Relaxed point defects in GeGaSe (R-3m)

Each is one defect in a periodic cell, named by the atoms that it adds and removes. Nearby atoms may have rearranged, and its site needn't be the most stable one. Unless it was free, the lattice is the bulk crystal's, which may come from another functional.

One Ga vacancy (Ga15Ge16Se16, charge +1), loosely relaxed in r2SCAN+rVV10:
47
Lattice="1.9326 -10.042 0 -9.663 -3.3473 0 0 -4.4631 -11.1634" pbc="T T T"
Se -3.866 -8.922 -9.66
Se -5.797 -12.243 -9.65
Se -3.924 -15.658 -9.503
Se -7.729 -15.613 -9.512
Se -1.837 -12.306 -9.513
Se -7.755 -8.909 -9.53
Se 0.004 -8.826 -9.523
Se -1.911 -5.559 -9.52
Ga -3.867 -13.366 -8.561
Ga -1.936 -10.024 -8.552
Ga -7.712 -13.338 -8.505
Ga -5.775 -10.038 -8.505
Ga -3.863 -6.722 -8.502
Ga -7.788 -6.724 -8.362
Ga 0.007 -6.616 -8.353
Ga 0.092 -13.422 -8.344
Ge -3.884 -13.368 -6.152
Ge -7.754 -13.377 -6.077
Ge -5.783 -10.045 -6.062
Ge -1.966 -10.03 -6.14
Ge -3.889 -6.674 -6.073
Ge -7.844 -6.801 -5.868
Ge 0.035 -6.543 -5.853
Ge -1.816 -3.413 -5.865
Ge -5.824 -14.472 -5.162
Ge -0.078 -11.116 -5.194
Ge -3.94 -4.416 -5.188
Ge -3.893 -11.151 -5.116
Ge -7.728 -11.133 -5.079
Ge -5.821 -7.824 -5.076
Ge -1.982 -7.802 -5.149
Ge -0.201 -4.351 -4.223
Ga -0.005 -11.147 -2.765
Ga -3.885 -4.479 -2.759
Ga -3.85 -11.189 -2.667
Ga -1.919 -7.834 -2.725
Ga -7.712 -4.473 -2.739
Ga -7.672 -11.131 -2.64
Ga -5.81 -7.892 -2.639
Se -1.706 -5.453 -2.14
Se 0 -2.501 -2.144
Se -7.804 -8.902 -1.78
Se -5.772 -12.335 -1.573
Se 0.032 -8.954 -1.63
Se -3.816 -8.948 -1.582
Se -5.777 -5.606 -1.634
Se -3.832 -2.257 -1.626

One Ga vacancy (Ga15Ge16Se16, charge -1), loosely relaxed in r2SCAN+rVV10:
47
Lattice="1.9326 -10.042 0 -9.663 -3.3473 0 0 -4.4631 -11.1634" pbc="T T T"
Se -5.789 -12.2 -9.584
Se -1.874 -12.177 -9.595
Se -3.916 -8.855 -9.608
Se -7.736 -15.56 -9.54
Se -3.855 -15.574 -9.533
Se -7.787 -8.878 -9.483
Se -1.906 -5.55 -9.488
Se -0.002 -8.716 -9.419
Ga -7.722 -13.299 -8.461
Ga -3.816 -13.297 -8.513
Ga 0.009 -13.345 -8.451
Ga -1.965 -9.933 -8.499
Ga -5.801 -9.991 -8.438
Ga -3.863 -6.671 -8.413
Ga -7.735 -6.639 -8.44
Ga -0.005 -6.518 -8.168
Ge -3.78 -13.272 -6.095
Ge -1.983 -9.886 -6.082
Ge -7.755 -13.336 -6.047
Ge -5.822 -10.021 -6.004
Ge -3.886 -6.676 -5.981
Ge -7.672 -6.601 -6.017
Ge -1.991 -3.304 -6.025
Ge 0.008 -6.48 -5.656
Ge -5.719 -14.377 -5.272
Ge -0.091 -11.083 -5.284
Ge -7.722 -11.143 -5.052
Ge -3.844 -11.082 -5.138
Ge -5.803 -7.809 -5.078
Ge -3.893 -4.45 -5.102
Ge -1.948 -7.733 -5.023
Ge 0.01 -4.098 -4.939
Ga -0.017 -11.287 -2.887
Ga -7.702 -4.621 -2.891
Ga -3.856 -11.288 -2.7
Ga -3.83 -4.648 -2.658
Ga -7.664 -11.217 -2.62
Ga -5.875 -7.998 -2.633
Ga -1.979 -7.898 -2.591
Se 0.002 -2.831 -2.588
Se 0.06 -9.123 -1.661
Se -5.865 -5.702 -1.653
Se -3.816 -2.344 -1.656
Se -5.768 -12.512 -1.636
Se -7.74 -9.069 -1.613
Se -3.887 -9.097 -1.571
Se -1.963 -5.716 -1.628

One Ga vacancy (Ga15Ge16Se16, charge -3), loosely relaxed in r2SCAN+rVV10:
47
Lattice="1.9326 -10.042 0 -9.663 -3.3473 0 0 -4.4631 -11.1634" pbc="T T T"
Se -1.925 -12.259 -9.574
Se -5.8 -12.238 -9.581
Se -3.88 -8.894 -9.582
Se -0.004 -8.901 -9.576
Se -7.733 -15.608 -9.547
Se -3.876 -15.596 -9.544
Se -7.741 -8.894 -9.548
Se -1.931 -5.557 -9.548
Ga -7.732 -13.372 -8.464
Ga -3.859 -13.357 -8.47
Ga -5.803 -10.013 -8.451
Ga -1.932 -10.022 -8.491
Ga 0.013 -13.379 -8.381
Ga -7.742 -6.683 -8.367
Ga -3.861 -6.667 -8.447
Ga 0.004 -6.674 -8.387
Ge -3.86 -13.396 -6.05
Ge -1.923 -10.04 -6.067
Ge -7.734 -13.383 -6.037
Ge -5.818 -10.031 -6.023
Ge -3.872 -6.695 -6.025
Ge -0.017 -6.542 -5.953
Ge -1.795 -3.426 -5.951
Ge -7.875 -6.76 -5.935
Ge -5.792 -14.521 -5.173
Ge -7.767 -11.151 -5.162
Ge -3.863 -11.156 -5.19
Ge -0.004 -11.185 -5.175
Ge -5.823 -7.787 -5.159
Ge -1.912 -7.811 -5.172
Ge -3.84 -4.447 -5.168
Ge -0.009 -4.472 -4.595
Ga -3.845 -11.189 -2.758
Ga 0.084 -11.154 -2.734
Ga -7.695 -11.088 -2.719
Ga -5.855 -7.897 -2.717
Ga -1.956 -7.748 -2.735
Ga -3.837 -4.571 -2.728
Ga -7.812 -4.488 -2.737
Se -5.754 -12.291 -1.672
Se -7.699 -8.961 -1.656
Se -3.839 -8.982 -1.679
Se 0.002 -8.896 -1.691
Se -5.845 -5.615 -1.69
Se -1.962 -5.615 -1.687
Se -3.837 -2.268 -1.703
Se -0.001 -2.222 -1.712

One Ga vacancy (Ga15Ge16Se16, charge -2, atomic moments summing to 0.6 μB), relaxed in r2SCAN+rVV10:
47
Lattice="1.9326 -10.042 0 -9.663 -3.3473 0 0 -4.4631 -11.1634" pbc="T T T"
Se -5.807 -12.226 -9.585
Se -1.924 -12.237 -9.574
Se -3.888 -8.878 -9.59
Se -0.012 -8.857 -9.554
Se -7.73 -15.6 -9.511
Se -3.878 -15.584 -9.548
Se -7.749 -8.885 -9.52
Se -1.922 -5.543 -9.525
Ga -7.739 -13.339 -8.458
Ga -3.863 -13.34 -8.479
Ga -1.944 -9.998 -8.486
Ga 0 -13.362 -8.4
Ga -5.794 -10.006 -8.444
Ga -7.732 -6.671 -8.381
Ga -3.869 -6.663 -8.444
Ga 0.002 -6.637 -8.36
Ge -3.862 -13.366 -6.06
Ge -1.941 -10.005 -6.064
Ge -7.739 -13.384 -6.037
Ge -5.813 -10.023 -6.017
Ge -3.864 -6.684 -6.021
Ge -1.912 -3.359 -5.969
Ge -7.751 -6.69 -5.945
Ge 0.003 -6.617 -5.912
Ge -5.78 -14.473 -5.159
Ge -3.858 -11.142 -5.173
Ge -0.028 -11.143 -5.173
Ge -7.728 -11.166 -5.123
Ge -5.786 -7.802 -5.111
Ge -1.93 -7.802 -5.131
Ge -3.882 -4.454 -5.144
Ge -0.001 -4.412 -4.923
Ga -3.84 -11.219 -2.733
Ga 0.068 -11.177 -2.741
Ga -7.687 -11.119 -2.68
Ga -5.853 -7.934 -2.67
Ga -1.952 -7.787 -2.693
Ga -3.839 -4.592 -2.708
Ga -7.798 -4.52 -2.731
Se -0.011 -2.39 -1.914
Se -7.743 -8.969 -1.682
Se 0.018 -8.946 -1.663
Se -5.843 -5.641 -1.672
Se -1.934 -5.62 -1.728
Se -3.832 -2.29 -1.685
Se -5.752 -12.339 -1.648
Se -3.833 -9.014 -1.643

One Ge vacancy (Ga16Ge15Se16, charge +2), relaxed in r2SCAN+rVV10:
47
Lattice="1.9326 -10.042 0 -9.663 -3.3473 0 0 -4.4631 -11.1634" pbc="T T T"
Se -3.858 -15.63 -9.573
Se -5.737 -12.28 -9.591
Se -3.8 -8.96 -9.595
Se -7.696 -8.932 -9.587
Se 0.042 -8.913 -9.574
Se -7.749 -15.628 -9.496
Se -1.911 -5.543 -9.514
Se -1.752 -12.373 -9.322
Ga -7.673 -13.361 -8.484
Ga -3.831 -13.412 -8.458
Ga -5.747 -10.05 -8.5
Ga -1.867 -10.047 -8.462
Ga -7.717 -6.704 -8.512
Ga -3.85 -6.731 -8.508
Ga 0.032 -6.69 -8.512
Ga 0.199 -13.495 -8.179
Ge -7.711 -13.317 -6.052
Ge -5.812 -10.029 -6.066
Ge -3.915 -6.739 -6.074
Ge -7.939 -6.624 -6.065
Ge -0.166 -6.529 -6.066
Ge -3.729 -13.402 -6.035
Ge -1.85 -10.161 -6.038
Ge -0.984 -3.891 -5.592
Ge -5.978 -7.769 -5.151
Ge -5.79 -14.433 -5.111
Ge 0.121 -11.289 -5.121
Ge -3.894 -11.144 -5.117
Ge -7.86 -11.009 -5.15
Ge -1.991 -7.853 -5.135
Ge -3.7 -4.505 -5.121
Ga -0.237 -4.336 -2.997
Ga -7.829 -11.121 -2.724
Ga -3.949 -11.123 -2.683
Ga -0.072 -11.14 -2.673
Ga -5.881 -7.755 -2.726
Ga -2.024 -7.813 -2.704
Ga -7.8 -4.391 -2.678
Ga -3.927 -4.436 -2.674
Se -7.951 -8.801 -1.854
Se -1.957 -5.546 -1.687
Se -0.065 -2.244 -1.666
Se -5.9 -12.207 -1.586
Se -3.969 -8.888 -1.602
Se -0.076 -8.912 -1.616
Se -5.862 -5.537 -1.612
Se -3.937 -2.207 -1.599

One Ge vacancy (Ga16Ge15Se16, charge -2), relaxed in r2SCAN+rVV10:
47
Lattice="1.9326 -10.042 0 -9.663 -3.3473 0 0 -4.4631 -11.1634" pbc="T T T"
Se -7.739 -15.573 -9.552
Se -7.698 -8.901 -9.614
Se -3.858 -15.569 -9.526
Se -5.801 -12.236 -9.542
Se -1.941 -12.207 -9.522
Se -3.864 -8.861 -9.537
Se 0.002 -8.846 -9.494
Se -1.918 -5.509 -9.493
Ga -7.731 -13.371 -8.439
Ga -3.855 -13.335 -8.438
Ga -5.794 -9.998 -8.446
Ga -1.93 -9.985 -8.437
Ga -7.736 -6.69 -8.448
Ga -3.836 -6.628 -8.427
Ga 0.05 -6.589 -8.355
Ga 0.008 -13.315 -8.246
Ge -3.867 -13.462 -6.009
Ge -7.76 -13.4 -6.006
Ge -5.765 -10.053 -6.008
Ge -1.876 -9.962 -6.007
Ge -8.048 -7.034 -6.03
Ge -3.884 -6.651 -5.998
Ge 0.192 -6.222 -5.891
Ge -1.506 -3.544 -5.797
Ge -5.887 -14.682 -5.172
Ge -3.839 -11.164 -5.157
Ge -0.026 -11.237 -5.172
Ge -5.87 -7.804 -5.168
Ge -3.768 -4.397 -5.161
Ge -7.735 -11.131 -5.149
Ge -1.84 -7.624 -5.146
Ga -0.17 -4.562 -3.255
Ga -7.718 -11.151 -2.714
Ga -3.864 -11.215 -2.729
Ga 0.018 -11.148 -2.736
Ga -5.861 -7.897 -2.73
Ga -1.954 -7.771 -2.707
Ga -7.814 -4.557 -2.733
Ga -3.881 -4.55 -2.723
Se -5.788 -12.352 -1.661
Se -3.866 -8.982 -1.666
Se -5.852 -5.644 -1.655
Se -3.86 -2.275 -1.65
Se -0.05 -2.291 -1.674
Se -7.743 -8.976 -1.635
Se -0.01 -8.916 -1.632
Se -2.011 -5.63 -1.557

One Ge vacancy (Ga16Ge15Se16, charge -4), relaxed in r2SCAN+rVV10:
47
Lattice="1.9326 -10.042 0 -9.663 -3.3473 0 0 -4.4631 -11.1634" pbc="T T T"
Se -7.707 -15.583 -9.5
Se -3.841 -15.59 -9.496
Se -1.898 -12.252 -9.511
Se -5.787 -12.231 -9.52
Se -7.747 -8.897 -9.49
Se -3.876 -8.894 -9.524
Se 0.004 -8.91 -9.517
Se -1.919 -5.567 -9.461
Ga -7.716 -13.388 -8.412
Ga -3.813 -13.337 -8.419
Ga -5.806 -10.002 -8.416
Ga -1.931 -10.047 -8.43
Ga -3.822 -6.662 -8.386
Ga -0.021 -6.697 -8.298
Ga -7.726 -6.641 -8.322
Ga 0.06 -13.361 -7.989
Ge -7.766 -13.38 -5.982
Ge -3.767 -13.429 -5.991
Ge -1.849 -10.092 -6.001
Ge -5.82 -10.035 -5.987
Ge -3.89 -6.673 -5.957
Ge -8.028 -6.799 -5.894
Ge -0.053 -6.377 -5.862
Ge -0.972 -3.904 -5.584
Ge 0.051 -11.474 -5.308
Ge -3.571 -4.36 -5.273
Ge -5.771 -14.527 -5.216
Ge -3.844 -11.164 -5.184
Ge -7.817 -11.11 -5.176
Ge -5.894 -7.768 -5.185
Ge -1.897 -7.824 -5.192
Ga -0.072 -4.488 -3.188
Ga 0.018 -11.152 -2.872
Ga -3.861 -11.196 -2.755
Ga -5.854 -7.862 -2.758
Ga -1.947 -7.814 -2.761
Ga -7.771 -4.496 -2.786
Ga -3.876 -4.518 -2.845
Ga -7.734 -11.153 -2.748
Se -3.88 -8.966 -1.653
Se -7.774 -8.944 -1.674
Se -0.003 -8.941 -1.651
Se -5.825 -5.612 -1.671
Se -1.958 -5.619 -1.672
Se -3.853 -2.259 -1.681
Se -0.015 -2.245 -1.716
Se -5.791 -12.306 -1.648

One Ge vacancy (Ga16Ge15Se16, charge +1, atomic moments summing to 0.6 μB), relaxed in r2SCAN+rVV10:
47
Lattice="1.9326 -10.042 0 -9.663 -3.3473 0 0 -4.4631 -11.1634" pbc="T T T"
Se -3.833 -15.62 -9.578
Se -5.728 -12.28 -9.568
Se -3.805 -8.959 -9.567
Se -7.706 -8.923 -9.58
Se 0.047 -8.931 -9.585
Se -7.73 -15.619 -9.542
Se -1.909 -5.557 -9.548
Se -1.743 -12.366 -9.331
Ga -7.673 -13.383 -8.485
Ga -1.858 -10.056 -8.453
Ga -5.763 -10.045 -8.49
Ga -7.708 -6.678 -8.515
Ga -3.829 -6.716 -8.497
Ga 0.017 -6.708 -8.513
Ga -3.803 -13.408 -8.449
Ga 0.235 -13.509 -8.166
Ge -7.722 -13.331 -6.05
Ge -5.818 -10.028 -6.057
Ge -3.912 -6.725 -6.063
Ge -7.955 -6.647 -6.077
Ge -0.156 -6.514 -6.077
Ge -3.732 -13.408 -6.022
Ge -1.843 -10.152 -6.026
Ge -0.985 -3.892 -5.588
Ge -7.864 -11.021 -5.159
Ge -5.974 -7.763 -5.161
Ge -5.794 -14.449 -5.126
Ge 0.112 -11.307 -5.105
Ge -3.89 -11.142 -5.13
Ge -1.983 -7.843 -5.139
Ge -3.685 -4.487 -5.107
Ga -0.282 -4.306 -3.014
Ga -7.838 -11.11 -2.731
Ga -3.943 -11.131 -2.697
Ga -0.069 -11.126 -2.667
Ga -5.894 -7.761 -2.733
Ga -2.02 -7.792 -2.705
Ga -3.937 -4.453 -2.669
Ga -7.808 -4.413 -2.692
Se -7.961 -8.798 -1.856
Se -5.898 -12.216 -1.615
Se -3.968 -8.893 -1.622
Se -0.079 -8.897 -1.604
Se -5.876 -5.551 -1.602
Se -1.979 -5.555 -1.647
Se -3.94 -2.211 -1.597
Se -0.065 -2.218 -1.633

One Ge vacancy (Ga16Ge15Se16, charge -1, atomic moments summing to 0.7 μB), loosely relaxed in r2SCAN+rVV10:
47
Lattice="1.9326 -10.042 0 -9.663 -3.3473 0 0 -4.4631 -11.1634" pbc="T T T"
Se -5.796 -12.242 -9.562
Se -7.72 -8.907 -9.573
Se -3.858 -8.889 -9.558
Se -7.748 -15.594 -9.514
Se -3.86 -15.586 -9.533
Se 0.002 -8.827 -9.467
Se -1.906 -5.517 -9.466
Se -1.877 -12.259 -9.438
Ga -7.725 -13.363 -8.441
Ga -3.863 -13.352 -8.445
Ga -5.791 -10.012 -8.449
Ga -1.926 -9.993 -8.434
Ga -7.728 -6.69 -8.442
Ga -3.846 -6.661 -8.437
Ga 0.042 -6.585 -8.3
Ga 0.07 -13.375 -8.205
Ge -7.752 -13.398 -6.015
Ge -3.881 -13.44 -6.025
Ge -5.755 -10.058 -6.01
Ge -1.891 -9.967 -6.015
Ge -7.979 -6.998 -6.013
Ge -3.862 -6.653 -6.009
Ge 0.196 -6.229 -5.814
Ge -1.554 -3.515 -5.714
Ge -5.874 -14.658 -5.171
Ge -0.029 -11.199 -5.17
Ge -7.719 -11.144 -5.153
Ge -5.831 -7.81 -5.175
Ge -3.813 -4.401 -5.174
Ge -3.84 -11.162 -5.137
Ge -1.845 -7.655 -5.141
Ga -0.207 -4.517 -3.305
Ga -7.722 -11.176 -2.727
Ga -3.869 -11.202 -2.705
Ga -0.008 -11.139 -2.745
Ga -5.847 -7.867 -2.745
Ga -1.958 -7.812 -2.716
Ga -7.787 -4.537 -2.74
Ga -3.93 -4.519 -2.744
Se -7.852 -8.911 -1.795
Se -0.051 -2.359 -1.779
Se -1.95 -5.579 -1.701
Se -5.801 -12.345 -1.63
Se -3.886 -8.963 -1.633
Se -0.005 -8.927 -1.613
Se -5.847 -5.639 -1.626
Se -3.865 -2.27 -1.638

One Ge vacancy (Ga16Ge15Se16, charge -3, atomic moments summing to 0.6 μB), relaxed in r2SCAN+rVV10:
47
Lattice="1.9326 -10.042 0 -9.663 -3.3473 0 0 -4.4631 -11.1634" pbc="T T T"
Se -7.704 -15.575 -9.544
Se -3.834 -15.585 -9.515
Se -5.787 -12.23 -9.541
Se -1.889 -12.248 -9.517
Se -7.735 -8.892 -9.536
Se -3.87 -8.889 -9.542
Se 0.004 -8.896 -9.526
Se -1.916 -5.554 -9.48
Ga -1.93 -10.04 -8.45
Ga -7.715 -13.388 -8.446
Ga -3.814 -13.331 -8.448
Ga -5.803 -9.999 -8.446
Ga -3.816 -6.66 -8.413
Ga -7.727 -6.641 -8.388
Ga -0.004 -6.672 -8.349
Ga 0.09 -13.353 -8.024
Ge -7.765 -13.409 -6.009
Ge -3.78 -13.42 -6.014
Ge -1.869 -10.071 -6.016
Ge -5.808 -10.042 -6.011
Ge -7.988 -6.819 -5.955
Ge -3.878 -6.657 -5.98
Ge -0.007 -6.404 -5.902
Ge -0.972 -3.903 -5.584
Ge 0.007 -11.445 -5.268
Ge -5.786 -14.545 -5.195
Ge -3.857 -11.157 -5.163
Ge -7.795 -11.129 -5.156
Ge -5.883 -7.78 -5.159
Ge -1.899 -7.79 -5.163
Ge -3.611 -4.343 -5.217
Ga -0.095 -4.5 -3.152
Ga 0.002 -11.177 -2.822
Ga -7.783 -4.497 -2.761
Ga -3.875 -4.519 -2.785
Ga -7.736 -11.161 -2.722
Ga -3.86 -11.201 -2.727
Ga -5.85 -7.866 -2.725
Ga -1.952 -7.811 -2.725
Se -7.777 -8.949 -1.662
Se -5.835 -5.613 -1.655
Se -0.019 -2.259 -1.696
Se -5.794 -12.311 -1.632
Se -3.879 -8.972 -1.631
Se -0.008 -8.953 -1.644
Se -1.963 -5.623 -1.629
Se -3.861 -2.267 -1.639

One Se vacancy (Ga16Ge16Se15, charge +2), relaxed in r2SCAN+rVV10:
47
Lattice="1.9326 -10.042 0 -9.663 -3.3473 0 0 -4.4631 -11.1634" pbc="T T T"
Se -7.706 -15.577 -9.592
Se -3.827 -15.597 -9.636
Se -5.788 -12.257 -9.607
Se -1.925 -12.198 -9.627
Se -7.75 -8.907 -9.629
Se -3.895 -8.902 -9.6
Se -1.926 -5.511 -9.59
Ga -3.821 -13.405 -8.496
Ga -0.005 -13.296 -8.461
Ga -5.846 -10.034 -8.464
Ga -7.653 -6.666 -8.498
Ga -3.854 -6.663 -8.463
Ga -7.356 -13.563 -8.3
Ga -2.308 -10.199 -8.312
Ga -0.005 -6.287 -8.331
Ge -3.853 -13.395 -6.057
Ge -7.71 -6.705 -6.064
Ge -5.793 -10.03 -6.037
Ge -0.003 -6.75 -5.962
Ge -3.88 -6.683 -6.038
Ge -1.947 -3.353 -6.042
Ge -7.748 -13.378 -5.925
Ge -1.923 -10.027 -5.942
Ge -5.765 -14.529 -5.163
Ge -3.884 -11.182 -5.151
Ge -5.792 -7.813 -5.151
Ge -3.866 -4.466 -5.152
Ge 0.008 -4.459 -5.208
Ge -0.005 -11.192 -5.127
Ge -7.695 -11.141 -5.114
Ge -1.973 -7.794 -5.119
Ga -0.001 -4.498 -2.759
Ga -7.731 -11.172 -2.677
Ga -3.866 -11.186 -2.705
Ga -0.003 -11.186 -2.694
Ga -5.804 -7.834 -2.715
Ga -1.935 -7.828 -2.683
Ga -7.722 -4.495 -2.72
Ga -3.865 -4.482 -2.718
Se 0.011 -2.279 -1.654
Se -5.79 -12.315 -1.623
Se -3.87 -8.958 -1.622
Se 0.004 -8.956 -1.61
Se -7.743 -8.935 -1.618
Se -5.789 -5.607 -1.625
Se -1.916 -5.586 -1.628
Se -3.861 -2.26 -1.615

One Se vacancy (Ga16Ge16Se15, charge -2), loosely relaxed in r2SCAN+rVV10:
47
Lattice="1.9326 -10.042 0 -9.663 -3.3473 0 0 -4.4631 -11.1634" pbc="T T T"
Se -7.717 -15.598 -9.516
Se -3.908 -15.552 -9.51
Se -5.723 -12.228 -9.532
Se -1.835 -11.994 -9.456
Se -3.998 -8.826 -9.54
Se -2.004 -5.537 -9.499
Se -7.929 -9.119 -9.442
Ga -8.051 -13.089 -8.664
Ga -3.809 -13.251 -8.458
Ga 0.01 -13.32 -8.464
Ga -5.864 -10.04 -8.455
Ga -1.767 -9.487 -8.479
Ga -0.307 -7.29 -8.496
Ga -7.802 -6.747 -8.471
Ga -3.924 -6.628 -8.445
Ge -7.664 -13.407 -6.155
Ge -1.889 -10.019 -6.054
Ge 0.015 -6.795 -6.076
Ge -3.824 -13.401 -6.023
Ge -5.789 -10.059 -6.014
Ge -7.691 -6.72 -6.033
Ge -3.829 -6.712 -5.998
Ge -1.901 -3.345 -6.025
Ge -5.773 -14.519 -5.164
Ge -3.819 -11.158 -5.175
Ge 0.07 -11.138 -5.177
Ge 0.032 -4.536 -5.224
Ge -7.702 -11.222 -5.136
Ge -5.766 -7.831 -5.118
Ge -1.903 -7.831 -5.058
Ge -3.824 -4.474 -5.13
Ga 0.022 -11.16 -2.761
Ga 0.023 -4.521 -2.779
Ga -7.717 -11.204 -2.717
Ga -3.841 -11.177 -2.738
Ga -5.78 -7.844 -2.683
Ga -7.675 -4.5 -2.737
Ga -3.84 -4.494 -2.698
Ga -1.928 -7.823 -2.645
Se 0.028 -2.281 -1.677
Se -5.76 -12.317 -1.614
Se -7.722 -8.961 -1.592
Se -3.853 -8.975 -1.562
Se 0.026 -8.964 -1.577
Se -5.758 -5.618 -1.57
Se -1.887 -5.574 -1.563
Se -3.832 -2.252 -1.626

One Se vacancy (Ga16Ge16Se15, charge -4), relaxed in r2SCAN+rVV10:
47
Lattice="1.9326 -10.042 0 -9.663 -3.3473 0 0 -4.4631 -11.1634" pbc="T T T"
Se -7.719 -15.603 -9.457
Se -3.875 -15.542 -9.458
Se -1.917 -12.224 -9.498
Se -3.858 -8.867 -9.459
Se -7.678 -8.847 -9.489
Se -1.978 -5.521 -9.49
Se -5.766 -12.231 -9.431
Ga 0.025 -7.361 -8.873
Ga -8.288 -13.059 -8.655
Ga -1.414 -9.748 -8.614
Ga -0.007 -13.366 -8.465
Ga -5.783 -9.982 -8.455
Ga -3.832 -13.28 -8.42
Ga -7.74 -6.676 -8.431
Ga -3.848 -6.657 -8.448
Ge 0.012 -6.766 -6.262
Ge -7.741 -13.372 -6.136
Ge -1.938 -10.065 -6.113
Ge -3.87 -13.386 -5.977
Ge -5.804 -10.054 -5.997
Ge -7.734 -6.686 -5.99
Ge -3.838 -6.706 -5.997
Ge -1.917 -3.327 -6.007
Ge -1.872 -7.844 -5.166
Ge 0.002 -4.568 -5.215
Ge -5.843 -14.481 -5.123
Ge -7.762 -11.168 -5.143
Ge -3.841 -11.142 -5.104
Ge 0.011 -11.125 -5.126
Ge -5.788 -7.812 -5.117
Ge -3.848 -4.466 -5.118
Ga -1.921 -7.844 -2.751
Ga 0.003 -4.504 -2.772
Ga -7.741 -11.179 -2.725
Ga -3.907 -11.202 -2.683
Ga -0.009 -11.171 -2.72
Ga -5.795 -7.827 -2.685
Ga -7.729 -4.488 -2.687
Ga -3.854 -4.484 -2.687
Se -7.736 -8.935 -1.567
Se -3.856 -8.948 -1.586
Se 0 -8.945 -1.585
Se -5.767 -5.608 -1.553
Se -1.908 -5.605 -1.585
Se -3.868 -2.262 -1.572
Se -0.001 -2.291 -1.594
Se -5.841 -12.308 -1.535

One Se vacancy (Ga16Ge16Se15, charge -1, atomic moments summing to 0.6 μB), relaxed in r2SCAN+rVV10:
47
Lattice="1.9326 -10.042 0 -9.663 -3.3473 0 0 -4.4631 -11.1634" pbc="T T T"
Se -5.755 -12.226 -9.561
Se -7.729 -15.578 -9.534
Se -3.885 -15.577 -9.528
Se -1.845 -12.051 -9.5
Se -7.874 -9.092 -9.484
Se -3.919 -8.855 -9.533
Se -1.947 -5.58 -9.509
Ga -3.813 -13.284 -8.477
Ga 0.012 -13.345 -8.469
Ga -7.869 -13.203 -8.522
Ga -5.834 -10.029 -8.455
Ga -1.733 -9.615 -8.485
Ga -0.201 -7.235 -8.495
Ga -7.78 -6.745 -8.482
Ga -3.885 -6.643 -8.447
Ge -0.01 -6.769 -6.065
Ge -7.717 -13.376 -6.042
Ge -3.831 -13.384 -6.043
Ge -5.8 -10.055 -6.016
Ge -1.915 -10.001 -6.046
Ge -7.713 -6.721 -6.046
Ge -3.843 -6.707 -6.004
Ge -1.919 -3.343 -6.033
Ge -5.773 -14.516 -5.201
Ge -3.838 -11.152 -5.171
Ge 0.012 -11.148 -5.157
Ge 0.012 -4.516 -5.217
Ge -7.728 -11.166 -5.107
Ge -5.781 -7.825 -5.136
Ge -1.921 -7.816 -5.056
Ge -3.842 -4.47 -5.144
Ga -7.7 -4.482 -2.765
Ga 0.009 -4.508 -2.773
Ga -7.723 -11.19 -2.683
Ga -3.849 -11.171 -2.728
Ga 0.007 -11.16 -2.733
Ga -5.795 -7.837 -2.7
Ga -3.854 -4.478 -2.709
Ga -1.938 -7.819 -2.64
Se 0.026 -2.266 -1.681
Se -5.767 -12.319 -1.614
Se -3.871 -8.964 -1.57
Se 0.012 -8.958 -1.57
Se -7.735 -8.945 -1.592
Se -5.786 -5.601 -1.61
Se -1.904 -5.565 -1.576
Se -3.846 -2.247 -1.615

One Se vacancy (Ga16Ge16Se15, charge -3, atomic moments summing to 0.6 μB), loosely relaxed in r2SCAN+rVV10:
47
Lattice="1.9326 -10.042 0 -9.663 -3.3473 0 0 -4.4631 -11.1634" pbc="T T T"
Se -7.732 -15.572 -9.48
Se -3.889 -15.549 -9.493
Se -5.755 -12.216 -9.481
Se -1.894 -12.123 -9.482
Se -7.804 -8.954 -9.467
Se -3.939 -8.839 -9.508
Se -1.969 -5.534 -9.491
Ga -0.125 -7.374 -8.654
Ga -8.139 -13.046 -8.632
Ga -1.618 -9.607 -8.559
Ga -0.005 -13.345 -8.472
Ga -5.83 -9.99 -8.454
Ga -7.776 -6.701 -8.459
Ga -3.875 -6.634 -8.454
Ga -3.828 -13.273 -8.447
Ge 0.015 -6.792 -6.161
Ge -7.699 -13.389 -6.126
Ge -1.919 -10.043 -6.087
Ge -3.852 -13.4 -6.007
Ge -5.799 -10.058 -6.004
Ge -7.713 -6.702 -6.017
Ge -3.833 -6.71 -6.004
Ge -1.911 -3.336 -6.022
Ge 0.035 -11.132 -5.153
Ge 0.016 -4.555 -5.23
Ge -5.806 -14.506 -5.135
Ge -7.731 -11.196 -5.123
Ge -3.833 -11.158 -5.145
Ge -5.778 -7.822 -5.123
Ge -1.89 -7.84 -5.112
Ge -3.838 -4.471 -5.13
Ga 0.013 -4.518 -2.783
Ga -7.726 -11.194 -2.708
Ga -3.863 -11.192 -2.713
Ga 0.009 -11.165 -2.74
Ga -5.786 -7.838 -2.689
Ga -1.926 -7.837 -2.698
Ga -7.694 -4.493 -2.706
Ga -3.847 -4.491 -2.698
Se -5.789 -12.311 -1.568
Se -3.856 -8.964 -1.573
Se 0.01 -8.956 -1.578
Se -7.727 -8.948 -1.58
Se -5.759 -5.618 -1.56
Se -1.899 -5.592 -1.578
Se -3.843 -2.261 -1.597
Se 0.016 -2.29 -1.642
